Relaxed structures: F-43m ZnS(110) on R-3m B6As(10-11)

4 cells of ZnS(110) on 3 of B6As(10-11), with [001] along [1-10-1]; the film is strained by −1.1% and −1.1% in the plane and +0.9% along its normal. The learned potential PET-MAD placed the film on the substrate, for up to three pairs of terminations. DFT then relaxed up to 6 Å on each side of the interface, with the rest of the substrate held and the rest of the film rigid, and the same atoms of each slab alone.

The interface (24 As, 144 B, 40 S and 40 Zn atoms), relaxed in r2SCAN+rVV10:
248
Lattice="5.3108 0 0 0.0081 15.0183 0 0 0 51.2" pbc="T T F"
As 0.724 4.26 6.85
As 2.497 9.266 6.85
As 4.27 14.273 6.85
B 3.371 2.381 7.713
B 5.144 7.388 7.713
B 1.606 12.394 7.713
B 2.011 1.417 7.797
B 3.784 6.424 7.797
B 0.246 11.43 7.797
B 3.516 0.684 8.129
B 1.818 3.082 8.128
B 5.289 5.69 8.129
B 3.591 8.088 8.128
B 1.752 10.696 8.129
B 0.053 13.094 8.128
B 4.489 1.945 8.997
B 3.328 3.584 8.997
B 0.951 6.951 8.997
B 5.101 8.59 8.997
B 2.724 11.957 8.997
B 1.563 13.596 8.997
B 1.996 0.242 9.083
B 0.895 1.801 9.081
B 3.769 5.248 9.083
B 2.668 6.807 9.081
B 0.232 10.254 9.083
B 4.441 11.813 9.081
B 3.495 0.757 9.896
B 1.877 3.042 9.896
B 5.268 5.763 9.896
B 3.65 8.048 9.896
B 1.731 10.769 9.896
B 0.112 13.054 9.896
B 3.435 2.43 10.357
B 5.208 7.436 10.357
B 1.67 12.442 10.357
B 1.99 1.407 10.581
B 3.763 6.413 10.581
B 0.225 11.419 10.581
As 0.897 4.388 10.983
As 2.67 9.394 10.983
As 4.443 14.4 10.983
As 4.429 3.13 11.94
As 0.891 8.136 11.94
As 2.664 13.142 11.94
B 1.575 1.113 12.301
B 3.348 6.12 12.301
B 5.121 11.126 12.301
B 0.111 0.078 12.554
B 1.884 5.085 12.554
B 3.657 10.091 12.554
B 0.074 1.746 13.012
B 3.443 4.493 13.012
B 1.847 6.752 13.012
B 5.216 9.499 13.012
B 3.62 11.758 13.012
B 1.678 14.505 13.012
B 2.671 0.725 13.802
B 1.575 2.276 13.802
B 4.444 5.731 13.802
B 3.348 7.282 13.802
B 0.907 10.737 13.802
B 5.121 12.288 13.802
B 4.42 0.533 13.951
B 1.979 3.989 13.951
B 0.883 5.54 13.951
B 3.752 8.995 13.951
B 2.656 10.546 13.951
B 0.214 14.001 13.951
B 0.111 1.772 14.741
B 3.48 4.519 14.741
B 1.884 6.778 14.741
B 5.253 9.525 14.741
B 3.657 11.784 14.741
B 1.715 14.531 14.741
B 1.67 1.18 15.199
B 3.443 6.186 15.199
B 5.216 11.193 15.199
B 0.206 0.145 15.452
B 1.979 5.152 15.452
B 3.752 10.158 15.452
As 4.436 3.135 15.813
As 0.898 8.141 15.813
As 2.671 13.147 15.813
As 2.656 1.877 16.787
As 4.429 6.883 16.787
As 0.891 11.889 16.787
B 1.575 4.867 17.148
B 3.348 9.873 17.148
B 5.121 14.879 17.148
B 0.111 3.832 17.401
B 1.884 8.838 17.401
B 3.657 13.844 17.401
B 3.612 0.493 17.859
B 1.67 3.24 17.859
B 0.074 5.499 17.859
B 3.443 8.246 17.859
B 1.847 10.505 17.859
B 5.216 13.252 17.859
B 5.113 1.023 18.649
B 2.671 4.478 18.649
B 1.575 6.029 18.649
B 4.444 9.484 18.649
B 3.348 11.035 18.649
B 0.907 14.491 18.649
B 0.206 2.736 18.798
B 4.42 4.287 18.798
B 1.979 7.742 18.798
B 0.883 9.293 18.798
B 3.752 12.748 18.798
B 2.656 14.299 18.798
B 3.649 0.519 19.588
B 1.707 3.266 19.588
B 0.111 5.525 19.588
B 3.48 8.272 19.588
B 1.884 10.531 19.588
B 5.253 13.278 19.588
B 1.67 4.934 20.046
B 3.443 9.94 20.046
B 5.216 14.946 20.046
B 0.206 3.899 20.299
B 1.979 8.905 20.299
B 3.752 13.911 20.299
As 2.657 1.882 20.64
As 4.442 6.885 20.647
As 0.899 11.898 20.668
As 0.888 0.627 21.628
As 2.666 5.632 21.624
As 4.426 10.638 21.632
B 5.083 3.617 22.01
B 1.583 8.62 21.992
B 3.355 13.613 22.003
B 3.627 2.585 22.216
B 0.133 7.568 22.221
B 1.888 12.598 22.263
B 5.186 1.983 22.682
B 3.58 4.249 22.719
B 1.688 6.984 22.7
B 0.078 9.244 22.676
B 3.45 11.994 22.731
B 1.865 14.27 22.714
B 0.83 3.212 23.528
B 2.681 8.236 23.486
B 1.552 9.802 23.51
B 4.457 13.236 23.534
B 3.375 14.767 23.491
B 3.735 1.44 23.563
B 2.573 3.042 23.58
B 5.081 4.744 23.573
B 0.233 6.46 23.632
B 4.433 8.028 23.585
B 1.973 11.509 23.66
B 0.894 13.081 23.662
B 5.203 1.969 24.412
B 1.755 7.011 24.436
B 0.065 9.26 24.396
B 1.939 14.353 24.447
B 3.563 4.242 24.469
B 3.481 12.03 24.472
B 1.655 8.682 24.881
B 3.613 2.566 24.955
B 5.097 3.59 24.984
B 0.235 7.653 25.015
B 3.512 13.722 24.975
B 2.011 12.728 25.088
As 4.336 10.547 25.549
As 0.917 0.676 25.571
As 2.97 5.843 25.603
S 2.534 1.994 26.505
S 2.527 9.339 26.471
Zn 4.667 14.215 26.633
Zn 4.927 6.963 26.779
Zn 0.489 3.726 26.852
S 1.482 12.726 26.956
Zn 0.608 10.702 27.287
S 1.654 5.563 27.411
Zn 3.198 1.516 28.802
Zn 2.994 12.734 28.79
S 4.565 3.358 28.887
S 4.364 14.568 28.912
S 4.409 7.086 29.01
Zn 3.167 8.952 29.015
S 4.421 10.851 29.042
Zn 3.146 5.156 29.096
S 1.82 1.442 30.739
S 1.756 8.981 30.823
S 1.787 12.723 30.806
Zn 0.431 14.601 30.797
Zn 0.439 3.28 30.853
S 1.753 5.179 30.919
Zn 0.465 7.076 30.862
Zn 0.444 10.879 30.905
Zn 3.08 1.449 32.755
S 4.428 3.326 32.754
Zn 3.082 5.204 32.755
S 4.43 7.081 32.754
Zn 3.084 8.958 32.755
S 4.432 10.835 32.754
Zn 3.086 12.713 32.755
S 4.434 14.59 32.754
S 1.772 1.449 34.671
Zn 0.426 3.326 34.671
S 1.774 5.203 34.671
Zn 0.428 7.081 34.671
S 1.776 8.958 34.671
Zn 0.43 10.836 34.671
S 1.778 12.712 34.671
Zn 0.432 14.59 34.671
Zn 3.08 1.449 36.588
S 4.428 3.326 36.587
Zn 3.082 5.204 36.588
S 4.43 7.081 36.587
Zn 3.084 8.958 36.588
S 4.432 10.835 36.587
Zn 3.086 12.713 36.588
S 4.434 14.59 36.587
S 1.772 1.449 38.504
Zn 0.426 3.326 38.504
S 1.774 5.203 38.504
Zn 0.428 7.081 38.504
S 1.776 8.958 38.504
Zn 0.43 10.836 38.504
S 1.778 12.712 38.504
Zn 0.432 14.59 38.504
Zn 3.091 1.456 40.39
S 4.447 3.333 40.441
Zn 3.093 5.211 40.39
S 4.449 7.087 40.441
Zn 3.095 8.965 40.39
S 4.451 10.842 40.441
Zn 3.097 12.72 40.39
S 4.453 14.596 40.441
S 1.768 1.46 42.306
S 1.769 5.214 42.306
S 1.771 8.969 42.306
S 1.774 12.723 42.306
Zn 0.414 3.337 42.42
Zn 0.416 7.092 42.42
Zn 0.418 10.847 42.42
Zn 0.42 14.601 42.42
Zn 3.457 1.462 43.81
Zn 3.459 5.217 43.81
Zn 3.461 8.972 43.81
Zn 3.463 12.726 43.81
S 4.526 3.338 44.386
S 4.528 7.093 44.386
S 4.53 10.847 44.386
S 4.532 14.602 44.386

The strained slab of F-43m ZnS(110) alone (40 S and 40 Zn atoms), relaxed in r2SCAN+rVV10:
80
Lattice="5.3108 0 0 0.0081 15.0183 0 0 0 30.72" pbc="T T F"
S 1.883 1.465 6.603
S 1.887 5.219 6.603
S 1.889 8.974 6.602
S 1.891 12.728 6.601
Zn 0.82 3.345 7.178
Zn 0.823 7.098 7.178
Zn 0.824 10.852 7.178
Zn 0.825 14.607 7.178
Zn 3.084 1.462 8.57
Zn 3.086 5.217 8.57
Zn 3.088 8.972 8.57
Zn 3.09 12.727 8.569
S 4.439 3.339 8.686
S 4.441 7.094 8.686
S 4.444 10.849 8.685
S 4.446 14.603 8.686
S 1.805 1.458 10.552
Zn 0.453 3.336 10.599
S 1.808 5.213 10.551
Zn 0.455 7.091 10.599
S 1.81 8.967 10.551
Zn 0.457 10.845 10.599
S 1.812 12.721 10.551
Zn 0.459 14.599 10.599
Zn 3.093 1.452 12.487
S 4.442 3.329 12.487
Zn 3.096 5.207 12.487
S 4.444 7.083 12.487
Zn 3.098 8.961 12.487
S 4.446 10.838 12.487
Zn 3.1 12.716 12.487
S 4.448 14.592 12.487
S 1.785 1.451 14.403
Zn 0.439 3.329 14.404
S 1.787 5.206 14.403
Zn 0.441 7.084 14.404
S 1.789 8.961 14.403
Zn 0.443 10.838 14.404
S 1.791 12.715 14.403
Zn 0.445 14.593 14.404
Zn 3.093 1.452 16.32
S 4.442 3.329 16.32
Zn 3.096 5.207 16.32
S 4.444 7.083 16.32
Zn 3.098 8.961 16.32
S 4.446 10.838 16.32
Zn 3.1 12.716 16.32
S 4.448 14.592 16.32
S 1.785 1.451 18.236
Zn 0.439 3.329 18.237
S 1.787 5.206 18.236
Zn 0.441 7.084 18.237
S 1.789 8.961 18.236
Zn 0.443 10.838 18.237
S 1.791 12.715 18.236
Zn 0.445 14.593 18.237
Zn 3.105 1.459 20.123
Zn 3.107 5.213 20.123
Zn 3.109 8.968 20.123
Zn 3.111 12.723 20.123
S 4.46 3.335 20.174
S 4.462 7.09 20.174
S 4.464 10.845 20.174
S 4.466 14.599 20.174
S 1.781 1.462 22.038
S 1.783 5.217 22.038
S 1.785 8.972 22.038
S 1.787 12.726 22.038
Zn 0.427 3.34 22.153
Zn 0.429 7.095 22.153
Zn 0.432 10.849 22.153
Zn 0.433 14.604 22.153
Zn 3.471 1.465 23.543
Zn 3.473 5.22 23.543
Zn 3.475 8.974 23.543
Zn 3.477 12.729 23.543
S 4.54 3.341 24.119
S 4.542 7.096 24.119
S 4.544 10.85 24.119
S 4.546 14.605 24.119
